Relaxed structures from a DFT study of the surface groups on β-Si3N4(0001) with 6.0 Cl and 6.0 NH per nm²

They can include metastable forms, forms that only their symmetry keeps from distorting, and reference structures, such as a clean host or a free molecule. Many lattices were held, and may come from another functional. Learned potentials proposed many of the starting structures, and made any amorphous part.

A slab (9 Cl, 27 H, 60 N and 45 Si atoms), relaxed in rev-vdW-DF2 with the first 60 atoms held:
141
Lattice="13.1581 0 0 -6.5791 11.3953 0 0 0 19" pbc="T T F"
H 10.907 0.976 4.75
H 6.859 1.361 4.75
H 1.971 1.461 4.75
H 4.328 4.775 4.75
H 0.28 5.159 4.75
H 8.55 5.26 4.75
H -2.251 8.573 4.75
H 6.859 8.957 4.75
H 1.971 9.058 4.75
H 4.546 1.866 5.11
H -0.657 2.727 5.11
H 9.268 3.005 5.109
H -2.033 5.664 5.11
H 5.922 6.525 5.11
H 2.689 6.803 5.109
H 4.546 9.463 5.11
H -0.657 10.323 5.11
H -3.89 10.602 5.109
N 8.772 0 5.947
Si 10.487 0.212 5.947
Si 7.731 1.379 5.947
Si 1.52 2.207 5.947
N -0.203 2.392 5.947
N 4.609 2.426 5.947
N 8.752 2.779 5.947
N 2.193 3.798 5.947
Si 3.908 4.011 5.947
Si 1.152 5.177 5.947
Si 8.099 6.006 5.947
N -1.97 6.225 5.947
N 6.376 6.191 5.947
N 2.173 6.577 5.947
N -4.386 7.597 5.947
Si -2.672 7.809 5.947
Si 7.731 8.975 5.947
Si 1.52 9.804 5.947
N -0.203 9.989 5.947
N 4.609 10.023 5.947
N -4.406 10.375 5.947
N 4.386 0 7.399
N 10.985 1.02 7.399
N 1.97 1.372 7.399
N 6.782 1.406 7.399
Si 5.059 1.591 7.399
Si -1.152 2.42 7.399
Si 9.251 3.586 7.399
N -2.193 3.799 7.399
N 4.406 4.818 7.399
N 0.203 5.205 7.399
N 8.549 5.171 7.399
Si -1.52 5.389 7.399
Si 5.427 6.218 7.399
Si 2.672 7.384 7.399
N 4.386 7.597 7.399
N -2.173 8.617 7.399
N 1.97 8.969 7.399
N 6.782 9.003 7.399
Si 5.059 9.188 7.399
Si -1.152 10.017 7.399
Si -3.908 11.183 7.399
N 8.772 0 8.873
Si 10.491 0.212 8.864
Si 7.729 1.382 8.864
Si 1.517 2.204 8.864
N -0.214 2.389 8.859
N 4.616 2.419 8.859
N 8.755 2.789 8.859
N 2.193 3.799 8.872
Si 3.911 4.011 8.864
Si 1.15 5.181 8.864
Si 8.097 6.003 8.864
N -1.962 6.217 8.859
N 6.366 6.188 8.859
N 2.176 6.587 8.859
N -4.386 7.597 8.873
Si -2.667 7.809 8.864
Si 7.729 8.979 8.864
Si 1.517 9.801 8.864
N -0.214 9.986 8.859
N 4.617 10.016 8.859
N -4.403 10.386 8.859
N 10.972 1.026 10.327
N 1.982 1.38 10.327
N 6.783 1.392 10.327
Si 5.062 1.595 10.332
Si -1.15 2.415 10.332
Si 9.246 3.587 10.332
N 4.393 4.825 10.327
N 0.205 5.191 10.327
N 8.561 5.178 10.327
Si -1.517 5.393 10.332
Si 5.429 6.214 10.332
Si 2.667 7.386 10.332
N -2.186 8.623 10.327
N 1.982 8.977 10.327
N 6.783 8.989 10.327
Si 5.062 9.192 10.332
Si -1.151 10.012 10.332
Si -3.912 11.184 10.332
N 4.386 0 10.423
N -2.193 3.798 10.423
N 4.386 7.597 10.423
N -0.143 2.391 11.716
N 4.579 2.479 11.716
N 8.721 2.726 11.716
N 6.437 6.19 11.716
N -1.999 6.277 11.716
N 2.142 6.525 11.716
N -0.143 9.988 11.716
N 4.58 10.076 11.716
N -4.437 10.323 11.716
Si 10.47 0.231 11.787
Si 7.723 1.355 11.787
Si 1.544 2.212 11.787
Si 3.891 4.03 11.787
Si 1.144 5.154 11.787
Si 8.123 6.011 11.787
Si -2.688 7.827 11.787
Si 7.723 8.952 11.787
Si 1.544 9.809 11.787
N 8.772 0 11.86
N 2.193 3.799 11.86
N -4.386 7.597 11.86
H 4.57 1.935 12.582
H -0.61 2.672 12.582
H 9.198 2.99 12.582
H -2.009 5.733 12.582
H 5.97 6.47 12.582
H 2.619 6.789 12.582
H 4.57 9.531 12.582
H -0.61 10.269 12.582
H -3.96 10.587 12.582
Cl 10.972 1.118 13.603
Cl 2.061 1.335 13.603
Cl 6.704 1.345 13.603
Cl 4.393 4.916 13.603
Cl 0.126 5.145 13.603
Cl 8.641 5.133 13.603
Cl -2.187 8.714 13.603
Cl 2.061 8.932 13.603
Cl 6.705 8.943 13.603

A slab (9 Cl, 27 H, 60 N and 45 Si atoms), relaxed in PBEsol with the first 60 atoms held:
141
Lattice="13.1581 0 0 -6.5791 11.3953 0 0 0 19" pbc="T T F"
H 10.907 0.976 4.75
H 6.859 1.361 4.75
H 1.971 1.461 4.75
H 4.328 4.775 4.75
H 0.28 5.159 4.75
H 8.55 5.26 4.75
H -2.251 8.573 4.75
H 6.859 8.957 4.75
H 1.971 9.058 4.75
H 4.546 1.866 5.11
H -0.657 2.727 5.11
H 9.268 3.005 5.109
H -2.033 5.664 5.11
H 5.922 6.525 5.11
H 2.689 6.803 5.109
H 4.546 9.463 5.11
H -0.657 10.323 5.11
H -3.89 10.602 5.109
N 8.772 0 5.947
Si 10.487 0.212 5.947
Si 7.731 1.379 5.947
Si 1.52 2.207 5.947
N -0.203 2.392 5.947
N 4.609 2.426 5.947
N 8.752 2.779 5.947
N 2.193 3.798 5.947
Si 3.908 4.011 5.947
Si 1.152 5.177 5.947
Si 8.099 6.006 5.947
N -1.97 6.225 5.947
N 6.376 6.191 5.947
N 2.173 6.577 5.947
N -4.386 7.597 5.947
Si -2.672 7.809 5.947
Si 7.731 8.975 5.947
Si 1.52 9.804 5.947
N -0.203 9.989 5.947
N 4.609 10.023 5.947
N -4.406 10.375 5.947
N 4.386 0 7.399
N 10.985 1.02 7.399
N 1.97 1.372 7.399
N 6.782 1.406 7.399
Si 5.059 1.591 7.399
Si -1.152 2.42 7.399
Si 9.251 3.586 7.399
N -2.193 3.799 7.399
N 4.406 4.818 7.399
N 0.203 5.205 7.399
N 8.549 5.171 7.399
Si -1.52 5.389 7.399
Si 5.427 6.218 7.399
Si 2.672 7.384 7.399
N 4.386 7.597 7.399
N -2.173 8.617 7.399
N 1.97 8.969 7.399
N 6.782 9.003 7.399
Si 5.059 9.188 7.399
Si -1.152 10.017 7.399
Si -3.908 11.183 7.399
N 8.772 0 8.868
Si 10.488 0.213 8.857
Si 7.73 1.38 8.857
Si 1.519 2.206 8.857
N -0.211 2.39 8.854
N 4.615 2.421 8.854
N 8.754 2.786 8.854
N 2.193 3.799 8.868
Si 3.909 4.011 8.857
Si 1.151 5.179 8.857
Si 8.098 6.004 8.857
N -1.964 6.219 8.854
N 6.368 6.188 8.854
N 2.175 6.585 8.854
N -4.386 7.597 8.868
Si -2.669 7.81 8.857
Si 7.73 8.977 8.857
Si 1.519 9.802 8.857
N -0.211 9.986 8.854
N 4.615 10.018 8.854
N -4.404 10.383 8.854
N 10.97 1.033 10.313
N 1.989 1.379 10.313
N 6.778 1.386 10.313
Si 5.058 1.594 10.322
Si -1.148 2.419 10.322
Si 9.249 3.584 10.322
N 4.391 4.832 10.313
N 0.2 5.186 10.313
N 8.568 5.177 10.313
Si -1.52 5.393 10.322
Si 5.43 6.218 10.322
Si 2.669 7.382 10.322
N -2.188 8.63 10.313
N 1.988 8.976 10.313
N 6.778 8.983 10.313
Si 5.058 9.191 10.322
Si -1.149 10.016 10.322
Si -3.91 11.18 10.322
N 4.386 0 10.416
N -2.193 3.798 10.416
N 4.386 7.597 10.416
N -0.135 2.389 11.699
N 4.578 2.486 11.699
N 8.716 2.721 11.699
N 6.443 6.188 11.699
N -2.001 6.284 11.7
N 2.137 6.52 11.7
N -0.136 9.986 11.7
N 4.578 10.083 11.699
N -4.442 10.318 11.699
N 8.772 0 11.849
Si 10.466 0.236 11.766
Si 7.72 1.349 11.766
Si 1.551 2.213 11.766
N 2.193 3.798 11.849
Si 3.888 4.035 11.766
Si 1.142 5.148 11.766
Si 8.129 6.011 11.766
N -4.386 7.597 11.849
Si -2.692 7.833 11.766
Si 7.72 8.946 11.766
Si 1.55 9.81 11.766
H 4.6 1.953 12.574
H -0.608 2.636 12.574
H 9.167 3.007 12.574
H -1.979 5.751 12.575
H 5.971 6.435 12.574
H 2.587 6.806 12.575
H 4.6 9.55 12.574
H -0.609 10.233 12.575
H -3.992 10.604 12.574
Cl 10.974 1.128 13.568
Cl 2.069 1.328 13.567
Cl 6.695 1.344 13.567
Cl 4.396 4.925 13.567
Cl 0.117 5.141 13.568
Cl 8.646 5.126 13.567
Cl -2.185 8.723 13.568
Cl 2.068 8.926 13.568
Cl 6.694 8.939 13.568
